Relaxed surfaces of Sr6Ti5Hf4O24 (Cm)

Miller indices refer to the conventional cell with roughly a = 3.9 Å, b = 63.4 Å, c = 3.9 Å, beta = 89.9°. A slab's termination, or an adsorbate's site, needn't be the most stable one. Unless it was free, the lattice is the bulk crystal's, which may come from another functional.

A (010) slab (4 Hf, 24 O, 6 Sr and 5 Ti atoms), relaxed in r2SCAN with the first 26 atoms held:
39
Lattice="3.953 0 0 0.0108 3.9698 0 0 0 45.2662" pbc="T T F"
O 1.972 3.927 12.882
Hf 1.966 1.942 13.401
O 3.943 1.945 13.909
O 1.968 1.938 15.583
Hf 3.942 1.946 16.05
O 0.024 3.928 16.461
O 3.868 1.937 18.185
Sr 1.997 3.958 18.262
O 1.91 1.929 20.102
Ti 0.021 2.016 20.113
O 3.908 3.904 20.149
Sr 1.98 0.026 22.078
O 3.876 1.916 22.064
O 1.905 1.93 23.999
Ti 0.024 2.031 23.999
O 3.9 3.902 24.003
Sr 1.98 0.032 25.94
O 3.876 1.913 25.938
O 1.904 1.93 27.876
Ti 0.025 2.033 27.876
O 3.899 3.902 27.876
Sr 1.98 0.032 29.811
O 3.876 1.913 29.813
O 3.9 3.902 31.749
O 1.905 1.93 31.753
Ti 0.024 2.031 31.753
O 3.944 1.944 7.568
Hf 3.949 3.928 8.126
O 1.973 3.929 8.633
O 3.949 3.926 10.205
Hf 1.973 3.927 10.744
O 1.967 1.942 11.275
Sr 1.973 0.025 33.636
O 3.88 1.914 33.683
O 1.919 1.943 35.634
O 3.91 3.915 35.635
Ti 3.947 2.003 35.679
Sr 1.961 0.014 37.34
O 3.881 1.91 37.566

A (010) slab (8 Hf, 48 O, 12 Sr and 10 Ti atoms), relaxed in r2SCAN:
78
Lattice="3.9698 0 0 -0.0215 7.9061 0 0 0 46.9909" pbc="T T F"
O 1.945 0.461 7.618
Ti 3.942 0.016 7.846
O 3.923 6.233 7.967
Sr 1.946 5.704 9.541
O 3.928 0.465 9.588
O 3.918 3.77 9.687
Sr 1.955 1.996 9.791
O 3.904 6.022 11.328
O 1.926 0.059 11.522
Ti 3.948 3.902 11.506
O 1.929 4.016 11.599
Ti 0 7.856 11.623
O 3.922 2.032 11.793
Sr 1.974 1.974 13.522
O 3.914 4.205 13.549
Sr 1.966 5.891 13.503
O 3.897 7.778 13.483
O 3.919 2.031 15.336
O 1.927 0.046 15.414
Ti 0.002 3.925 15.423
O 1.924 3.994 15.44
Ti 0.005 7.869 15.512
O 3.909 6 15.628
Sr 1.967 1.99 17.306
Sr 1.955 5.849 17.338
O 3.931 0.205 17.387
O 3.92 3.919 17.401
O 1.941 3.933 19.135
O 1.93 7.846 19.1
Hf 3.938 0.004 19.525
Hf 3.928 3.937 19.527
O 3.928 1.966 20.014
O 3.917 5.921 19.973
O 3.927 3.945 21.673
O 3.916 7.9 21.661
Hf 3.93 1.97 22.186
Hf 3.919 5.922 22.164
O 1.945 1.965 22.705
O 1.935 5.926 22.682
O 3.93 1.973 24.309
O 3.92 5.918 24.286
Hf 1.945 1.969 24.827
Hf 1.934 5.923 24.805
O 1.942 3.947 25.33
O 1.931 7.898 25.318
O 1.943 1.968 27.017
O 1.932 5.919 26.977
Hf 1.942 3.957 27.466
Hf 1.932 7.89 27.464
O 3.925 3.893 27.891
O 3.915 7.887 27.856
O 1.936 4.158 29.604
O 1.925 7.872 29.59
Sr 3.95 1.896 29.653
Sr 3.941 5.943 29.685
O 1.934 2.047 31.363
Ti 2.001 3.916 31.479
O 3.92 0.041 31.551
O 3.901 3.999 31.577
Ti 1.976 7.878 31.568
O 1.923 5.984 31.655
O 1.94 0.252 33.442
Sr 3.961 1.938 33.488
O 1.923 3.825 33.508
Sr 3.948 5.927 33.468
O 1.926 5.985 35.198
O 3.924 0.063 35.392
Ti 1.995 3.903 35.368
O 3.901 4.012 35.469
Ti 1.952 7.855 35.485
O 1.93 2.069 35.663
Sr 3.929 5.949 37.2
O 1.922 7.723 37.304
Sr 3.942 1.751 37.45
O 1.933 4.418 37.402
O 1.948 2.28 39.024
Ti 1.946 3.969 39.145
O 3.92 4.414 39.373

A (110) slab (12 Hf, 72 O, 18 Sr and 15 Ti atoms), relaxed in r2SCAN with the first 42 atoms held:
117
Lattice="3.953 0 0 0.0054 31.6532 0 0 0 27.0628" pbc="T T F"
O 1.95 16.313 11.439
O 3.955 19.884 11.662
Sr 1.976 21.685 11.745
O 3.886 23.564 11.917
Sr 1.969 25.495 11.947
O 3.878 27.41 12.161
Sr 1.969 29.35 12.183
Sr 1.964 1.56 12.425
O 3.877 31.276 12.404
O 3.873 3.487 12.647
Sr 1.964 5.415 12.674
O 3.881 7.334 12.886
Sr 1.97 9.22 12.951
O 3.95 11.017 13.094
O 1.945 14.588 13.319
Hf 1.945 16.707 13.453
O 3.921 17.214 13.481
O 1.947 18.884 13.593
Hf 3.921 19.351 13.615
O 3.846 21.481 13.758
Ti 3.953 23.409 13.8
O 1.888 23.393 13.885
O 3.855 25.35 14.022
Ti 3.955 27.289 14.028
O 1.884 27.283 14.129
O 3.854 29.217 14.268
Ti 3.956 31.158 14.269
O 1.883 31.152 14.372
O 3.849 1.431 14.511
Ti 3.95 3.374 14.514
O 1.878 3.368 14.615
O 3.849 5.298 14.751
Ti 3.947 7.252 14.773
O 1.883 7.257 14.86
O 3.841 9.171 14.973
Hf 3.915 11.302 15.098
O 1.941 11.768 15.135
O 3.916 13.439 15.233
Hf 1.939 13.945 15.268
O 1.94 16.064 15.401
O 3.944 19.636 15.624
Sr 1.965 21.436 15.707
O 0.017 20.315 7.744
Sr 2.001 21.742 7.835
O 3.89 23.866 7.96
O 3.893 27.692 8.205
Sr 1.945 25.642 8.286
O 3.893 31.518 8.444
Sr 1.942 29.556 8.527
O 3.886 3.687 8.684
Sr 1.935 1.81 8.771
O 3.878 7.501 8.916
Sr 1.937 5.721 9.016
Sr 2.013 9.662 9.014
O 0.026 11.018 9.145
O 3.94 17.374 9.235
O 1.965 14.92 9.338
Hf 1.962 16.832 9.565
O 1.968 19.09 9.641
Hf 3.944 19.554 9.564
O 3.871 21.732 9.84
Ti 3.937 23.581 9.814
O 1.915 23.668 9.912
O 3.894 25.619 10.044
Ti 3.925 27.505 10.072
O 1.919 27.545 10.15
O 3.897 29.471 10.293
Ti 3.925 31.405 10.318
O 1.919 31.395 10.389
O 3.89 1.663 10.536
O 1.911 3.589 10.634
Ti 3.918 3.65 10.56
O 3.882 5.512 10.773
Ti 3.931 7.564 10.788
O 1.901 7.45 10.882
O 3.844 9.378 11.071
Hf 3.942 11.547 11.052
O 1.966 11.998 11.1
O 3.937 13.675 11.219
Hf 1.96 14.169 11.215
O 3.872 23.211 15.836
Sr 1.968 25.242 16.017
O 3.866 27.145 16.075
Sr 1.969 29.091 16.228
O 3.864 31.023 16.312
Sr 1.963 1.285 16.469
O 3.86 3.25 16.565
Sr 1.959 5.12 16.74
O 3.87 7.165 16.844
Sr 1.944 8.885 16.997
O 3.919 10.874 17.129
O 1.93 14.239 17.287
Hf 1.931 16.462 17.54
O 3.907 17 17.493
Hf 3.909 19.23 17.516
O 1.859 23.094 17.678
Ti 0.029 23.21 17.667
O 1.932 18.666 17.781
O 3.852 21.142 17.873
O 3.846 25.042 17.896
Ti 0.029 27.076 17.887
O 1.846 27.006 17.967
O 3.832 28.952 18.136
Ti 0.032 30.896 18.119
O 1.842 30.9 18.201
O 3.826 1.187 18.383
Ti 0.02 3.061 18.371
O 1.84 3.138 18.456
O 3.837 5.085 18.653
Ti 0.011 6.912 18.662
O 1.855 7.035 18.707
Hf 3.895 10.916 19.045
O 3.851 8.972 19.092
Hf 1.922 13.732 19.163
O 1.92 11.44 19.349
O 1.926 15.663 19.382
O 3.897 13.194 19.484

A (130) slab (12 Hf, 72 O, 18 Sr and 15 Ti atoms), relaxed in r2SCAN with the first 47 atoms held:
117
Lattice="3.953 0 0 0.0162 32.1472 0 0 0 28.721" pbc="T T F"
O 3.939 9.372 11.929
O 3.854 31.832 12.154
O 3.876 21.969 12.308
Ti 3.939 1.613 12.396
O 1.867 1.594 12.496
O 1.934 12.888 12.593
Sr 1.958 23.88 12.575
O 3.838 3.493 12.869
Hf 1.934 14.974 12.986
O 3.867 25.755 13.024
Ti 3.937 5.429 13.132
O 3.911 15.473 13.078
O 1.872 5.423 13.219
Sr 1.959 27.678 13.285
O 1.936 17.117 13.394
Hf 3.91 17.578 13.473
O 3.83 7.308 13.567
O 3.867 29.561 13.742
O 3.835 19.674 13.878
Hf 3.904 9.408 13.953
O 1.931 9.866 14.047
Sr 1.959 31.481 14.002
O 1.877 21.556 14.24
Ti 3.942 21.583 14.157
O 3.905 11.512 14.351
Hf 1.929 12.01 14.448
O 3.851 1.219 14.459
O 3.844 23.482 14.617
Sr 1.942 3.129 14.723
O 1.929 14.096 14.841
Ti 3.945 25.405 14.861
O 1.873 25.386 14.961
O 3.86 5.007 15.17
O 3.844 27.289 15.337
Sr 1.949 6.871 15.467
O 3.934 17.613 15.502
Ti 3.945 29.215 15.578
O 1.872 29.196 15.679
O 3.928 8.636 15.83
Sr 1.954 19.389 15.806
O 3.844 31.096 16.055
O 3.865 21.233 16.209
Ti 3.928 0.877 16.298
O 1.857 0.858 16.397
O 1.923 12.152 16.494
Sr 1.948 23.145 16.476
O 3.828 2.757 16.77
O 3.962 19.304 7.739
Sr 1.994 20.673 8.007
O 3.879 22.761 8.431
O 1.969 13.755 8.676
O 3.936 16.199 8.85
Sr 1.933 24.461 8.96
Hf 1.96 15.618 9.136
O 3.879 26.535 9.137
Hf 3.937 18.294 9.438
O 0.013 8.288 9.529
O 1.961 17.867 9.455
Sr 1.935 28.328 9.676
O 3.872 30.306 9.848
O 1.983 10.672 9.934
O 3.86 20.404 10.034
Hf 0.011 10.086 10.138
Ti 3.923 22.232 10.233
O 1.904 22.324 10.343
Sr 1.938 0.033 10.387
O 3.95 12.311 10.437
Hf 1.973 12.766 10.445
O 3.854 1.876 10.555
O 3.881 24.246 10.709
O 1.957 14.943 10.946
O 1.905 26.147 11.049
Ti 3.913 26.103 10.958
Sr 1.934 3.871 11.118
Sr 2.069 7.51 11.083
O 3.864 5.543 11.249
O 3.877 28.043 11.427
O 3.943 18.289 11.565
Ti 3.92 29.944 11.686
O 1.897 29.943 11.759
Sr 1.963 20.047 11.907
O 3.851 24.991 16.857
Ti 3.918 4.752 17.015
Hf 1.92 14.277 16.996
O 3.896 14.846 17.009
O 1.857 4.66 17.152
Hf 3.898 17.005 17.34
Sr 1.958 26.897 17.262
O 3.808 6.565 17.389
O 1.92 16.461 17.547
O 3.853 28.822 17.585
Hf 3.892 8.7 17.947
O 1.919 9.225 17.921
O 3.836 18.896 17.887
O 1.842 20.831 17.999
Ti 0.029 20.926 18.002
Sr 1.952 30.678 17.96
O 3.834 0.505 18.315
Hf 1.919 11.401 18.289
O 3.819 22.735 18.503
Sr 1.904 2.351 18.575
O 3.895 10.853 18.559
Ti 0.023 24.659 18.646
O 1.918 13.311 18.735
O 1.83 24.666 18.703
O 3.819 26.555 19.139
O 3.854 4.365 19.175
Sr 1.924 6.302 19.444
Ti 0.016 28.415 19.352
O 1.833 28.482 19.449
O 3.909 7.74 19.646
O 3.825 30.384 19.858
Ti 3.938 0.033 20.061
O 1.818 0.187 20.183
O 3.819 2.087 20.624
Ti 3.845 3.796 20.859
O 1.884 4.236 21.152

A (021) slab (12 Hf, 72 O, 18 Sr and 15 Ti atoms), relaxed in r2SCAN with the first 41 atoms held:
117
Lattice="3.9698 0 0 1.9742 31.8373 0 0 0 26.8788" pbc="T T F"
O 3.987 1.708 11.334
O 3.967 15.82 11.622
Sr 3.889 31.635 11.655
O 1.992 29.699 11.816
Hf 3.966 13.695 11.887
O 1.984 13.292 11.967
O 3.975 11.568 12.079
Sr 3.896 27.802 12.134
O 1.992 25.832 12.304
O 2.007 9.623 12.357
Ti 3.896 9.668 12.424
O 3.996 7.72 12.569
Sr 3.933 24.017 12.614
O 2.01 5.798 12.828
Ti 3.88 5.813 12.909
O 1.983 21.356 12.924
O 3.999 3.875 13.05
Hf 1.98 19.191 13.192
O 2.01 1.955 13.308
O 3.964 18.676 13.257
Ti 3.878 1.966 13.391
O 0.029 0.031 13.531
Hf 3.965 16.569 13.52
O 1.979 17.084 13.456
O 3.968 14.405 13.794
O 3.984 29.95 13.789
Ti 1.885 29.956 13.872
O 2.001 28.023 14.012
Sr 1.948 11.749 14.149
O 3.977 9.913 14.296
O 3.982 26.127 14.276
Ti 1.9 26.099 14.351
O 1.98 24.174 14.485
Sr 1.911 7.962 14.616
O 3.977 6.046 14.776
Hf 1.97 22.065 14.824
O 3.958 22.475 14.802
Sr 1.904 4.129 15.096
O 1.971 19.94 15.091
O 3.977 2.199 15.256
O 3.956 16.311 15.545
O 1.987 13.018 7.497
O 3.968 15.28 7.713
Hf 3.97 13.279 7.883
O 1.981 29.15 7.957
Sr 3.962 30.942 8.031
Sr 3.945 27.286 8.419
O 2.044 9.243 8.536
O 3.981 11.207 8.544
O 1.983 25.283 8.462
O 4.011 7.263 8.719
Ti 3.867 9.326 8.651
O 1.978 20.788 8.925
Sr 3.953 23.56 8.906
O 2.044 5.313 9.002
O 3.967 18.283 8.959
Ti 3.877 5.476 9.066
O 2.003 1.315 9.241
O 4.003 3.355 9.156
Hf 1.981 18.795 9.28
Ti 3.956 1.621 9.545
Hf 3.968 16.073 9.468
O 1.989 31.365 9.452
O 1.982 16.687 9.566
O 3.972 13.832 9.827
Ti 1.955 29.434 9.907
O 3.967 29.42 9.92
O 1.983 27.508 10.118
Sr 1.954 11.36 10.177
Ti 1.951 25.583 10.378
O 3.967 25.601 10.38
O 3.983 9.361 10.45
Sr 1.922 7.537 10.625
O 1.976 23.622 10.591
Hf 1.974 21.521 10.837
O 3.96 21.928 10.821
O 3.988 5.551 10.88
Sr 1.941 3.76 11.135
O 1.977 19.376 11.141
Sr 1.92 0.413 15.677
O 1.986 30.142 15.761
O 1.97 13.81 15.916
Hf 3.954 14.196 15.86
O 3.955 12.106 16.053
Sr 3.88 28.255 16.116
O 1.985 26.384 16.218
O 1.974 10.144 16.285
Ti 3.937 10.11 16.363
O 3.956 8.258 16.503
Sr 3.927 24.339 16.63
O 1.97 6.333 16.744
Ti 3.931 6.204 16.859
O 1.977 21.971 16.885
O 3.957 4.397 16.952
O 3.958 19.057 17.133
O 1.981 2.503 17.204
Hf 1.974 19.656 17.227
Hf 3.958 16.924 17.397
O 3.985 0.432 17.497
Ti 3.928 2.318 17.507
Ti 5.806 30.341 17.605
O 4.01 30.371 17.633
O 1.973 17.466 17.702
Sr 1.964 12.154 17.784
O 3.957 14.958 17.783
O 2.011 28.461 17.953
Ti 1.852 26.482 18.062
O 4.014 26.516 18.14
O 3.961 10.475 18.211
O 1.981 24.583 18.177
Sr 1.953 8.309 18.272
O 3.953 6.629 18.681
Sr 1.954 4.415 18.821
Hf 1.972 22.466 18.828
O 1.973 20.475 18.979
O 3.945 2.982 19.142
O 3.959 22.761 19.178
